Relaxed structures: Pnma GeS(001) on F-43m InP(110)

2 cells of GeS(001) on 3 of InP(110), with [010] along [1-1-2]; the film is strained by +0.1% and −3.1% in the plane and +0.9% along its normal. The learned potential PET-MAD placed the film on the substrate, for up to three pairs of terminations. DFT then relaxed up to 6 Å on each side of the interface, with the rest of the substrate held and the rest of the film rigid, and the same atoms of each slab alone.

The interface (40 Ge, 33 In, 33 P and 40 S atoms), relaxed in r2SCAN+rVV10:
146
Lattice="4.162 5.886 0 -8.3241 5.886 0 0 0 60.48" pbc="T T F"
P -2.083 4.235 7.511
P 2.079 4.235 7.511
P -2.083 10.121 7.511
In -4.165 5.468 8.172
In -0.003 5.468 8.172
In -4.165 11.354 8.172
In -2.078 2.93 9.731
In -6.24 8.816 9.731
In -2.078 8.816 9.731
P 0.002 1.466 9.831
P -4.16 7.352 9.831
P 0.002 7.352 9.831
P -2.08 4.383 11.865
P 2.082 4.383 11.865
In -4.16 5.865 11.925
In 0.002 5.865 11.925
P -2.08 10.269 11.865
In -4.16 11.752 11.925
P 0 1.472 13.971
In -2.081 2.943 13.971
In 2.081 2.943 13.971
P -4.162 7.357 13.971
P 0 7.357 13.971
In -2.081 8.829 13.971
In 0 0 16.052
P -6.243 4.414 16.052
P -2.081 4.415 16.052
P 2.081 4.415 16.052
In -4.162 5.886 16.052
In 0 5.886 16.052
P 0 1.472 18.133
In -2.081 2.943 18.133
In 2.081 2.943 18.133
P -4.162 7.357 18.133
P 0 7.357 18.133
In -2.081 8.829 18.133
In 0 0 20.214
P -6.243 4.414 20.214
P -2.081 4.415 20.214
P 2.081 4.415 20.214
In -4.162 5.886 20.214
In 0 5.886 20.214
P 0 1.472 22.295
In -2.081 2.943 22.295
In 2.081 2.943 22.295
P -4.162 7.357 22.295
P 0 7.357 22.295
In -2.081 8.829 22.295
P 2.068 4.444 24.339
In -4.155 5.864 24.347
In -4.138 11.728 24.312
P -2.089 4.389 24.398
In -0.029 5.917 24.439
P -2.06 10.248 24.425
P -0.035 1.562 26.276
P -4.125 7.368 26.425
In -6.219 8.798 26.352
In -2.15 2.987 26.552
P 0.011 7.261 26.643
In -2.023 8.826 26.594
In -4.052 11.67 28.102
In -4.177 5.575 28.2
P 2.151 4.344 28.444
In -0.118 5.545 28.646
P -2.203 4.17 28.802
P -2.111 10.2 28.753
Ge -5.021 8.868 30.017
Ge -0.139 0.923 30.551
S -0.065 5.462 31.38
S -1.88 2.142 31.487
S -6.66 7.841 31.551
S -4.604 10.633 31.64
Ge -4.702 6.32 32.185
Ge -2.536 9.307 32.187
Ge -0.54 3.651 32.893
Ge 1.413 6.345 33.018
S -2.514 4.795 33.749
S -3.938 8.008 33.722
S -6.012 5.109 33.781
S -0.378 7.801 33.798
Ge 0.366 0.593 34.383
Ge 2.424 3.526 34.367
Ge -1.695 6.457 35.339
Ge -3.749 3.52 35.406
S -4.564 10.692 35.939
S -1.844 2.157 36.035
S 0.219 5.102 36.038
S -6.653 7.746 35.971
Ge -4.718 6.389 36.594
Ge -2.637 9.332 36.594
Ge -0.558 3.447 37.633
Ge 1.523 6.39 37.633
S -6.018 5.107 38.181
S -3.937 8.05 38.181
S -2.474 4.811 38.276
S -0.393 7.754 38.276
Ge 0.388 0.581 38.815
Ge 2.469 3.524 38.815
Ge -3.773 3.524 39.86
Ge -1.692 6.467 39.86
S -6.635 7.754 40.402
S -4.554 10.697 40.402
S -1.855 2.161 40.494
S 0.227 5.104 40.494
Ge -4.718 6.389 41.043
Ge -2.637 9.332 41.043
Ge -0.558 3.447 42.082
Ge 1.523 6.39 42.082
S -6.018 5.107 42.63
S -3.937 8.05 42.63
S -2.474 4.811 42.724
S -0.393 7.754 42.724
Ge 0.388 0.581 43.264
Ge 2.469 3.524 43.264
Ge -3.773 3.524 44.309
Ge -1.692 6.467 44.309
S -1.855 2.161 44.943
S 0.227 5.104 44.943
S -6.635 7.754 44.851
S -4.554 10.697 44.851
Ge -4.718 6.389 45.492
Ge -2.637 9.332 45.492
Ge -0.558 3.447 46.531
Ge 1.523 6.39 46.531
S -6.018 5.107 47.079
S -3.937 8.05 47.079
S -2.465 4.8 47.231
S -0.384 7.743 47.231
Ge 0.403 0.571 47.797
Ge 2.484 3.514 47.797
Ge -3.798 3.536 48.81
Ge -1.717 6.479 48.81
S -6.616 7.742 49.381
S -4.535 10.685 49.381
S -1.873 2.175 49.535
S 0.208 5.118 49.535
Ge -4.698 6.385 50.022
Ge -2.617 9.328 50.022
Ge -0.551 3.448 51.101
Ge 1.53 6.391 51.101
S -6.053 5.136 51.6
S -3.972 8.079 51.6
S -2.534 4.848 51.659
S -0.453 7.791 51.659
Ge -4.39 3.956 52.918
Ge -2.309 6.899 52.918

The strained slab of Pnma GeS(001) alone (40 Ge and 40 S atoms), relaxed in r2SCAN+rVV10:
80
Lattice="4.162 5.886 0 -8.3241 5.886 0 0 0 35.84" pbc="T T F"
Ge -0.22 0.991 6.623
Ge 1.861 3.933 6.622
S -1.909 2.188 7.884
S 0.172 5.131 7.883
S -6.72 7.794 7.91
S -4.639 10.737 7.91
Ge -4.72 6.381 8.434
Ge -2.639 9.325 8.432
Ge -0.552 3.436 9.476
Ge 1.528 6.379 9.477
S -6.024 5.095 10.004
S -3.943 8.04 10.003
S -2.471 4.794 10.098
S -0.391 7.737 10.098
Ge 0.347 0.592 10.697
Ge 2.427 3.535 10.698
Ge -3.77 3.505 11.693
Ge -1.689 6.448 11.693
S -6.64 7.739 12.275
S -4.558 10.683 12.274
S -1.863 2.152 12.398
S 0.218 5.095 12.399
Ge -4.728 6.383 12.954
Ge -2.647 9.326 12.954
Ge -0.568 3.442 13.993
Ge 1.513 6.385 13.993
S -6.028 5.101 14.54
S -3.947 8.044 14.54
S -2.484 4.806 14.635
S -0.403 7.749 14.635
Ge 0.378 0.576 15.175
Ge 2.459 3.518 15.175
Ge -3.783 3.518 16.219
Ge -1.702 6.461 16.219
S -6.645 7.748 16.762
S -4.564 10.691 16.762
S -1.864 2.155 16.854
S 0.217 5.098 16.854
Ge -4.728 6.383 17.403
Ge -2.647 9.326 17.403
Ge -0.568 3.442 18.441
Ge 1.513 6.385 18.441
S -6.028 5.101 18.989
S -3.947 8.044 18.989
S -2.484 4.806 19.084
S -0.403 7.749 19.084
Ge 0.378 0.576 19.624
Ge 2.459 3.518 19.624
Ge -3.783 3.518 20.668
Ge -1.702 6.461 20.668
S -6.645 7.748 21.211
S -4.564 10.691 21.211
S -1.864 2.155 21.303
S 0.217 5.098 21.303
Ge -4.728 6.383 21.852
Ge -2.647 9.326 21.852
Ge -0.568 3.442 22.89
Ge 1.513 6.385 22.89
S -6.028 5.101 23.438
S -3.947 8.044 23.438
S -2.475 4.794 23.59
S -0.394 7.737 23.59
Ge 0.393 0.565 24.157
Ge 2.474 3.508 24.157
Ge -3.808 3.53 25.17
Ge -1.727 6.473 25.17
S -6.626 7.736 25.741
S -4.545 10.679 25.741
S -1.883 2.169 25.895
S 0.198 5.112 25.895
Ge -4.708 6.379 26.382
Ge -2.627 9.322 26.382
Ge -0.561 3.442 27.461
Ge 1.52 6.385 27.461
S -2.543 4.842 28.018
S -6.062 5.131 27.959
S -0.462 7.785 28.018
S -3.981 8.074 27.959
Ge -4.4 3.95 29.277
Ge -2.319 6.893 29.277
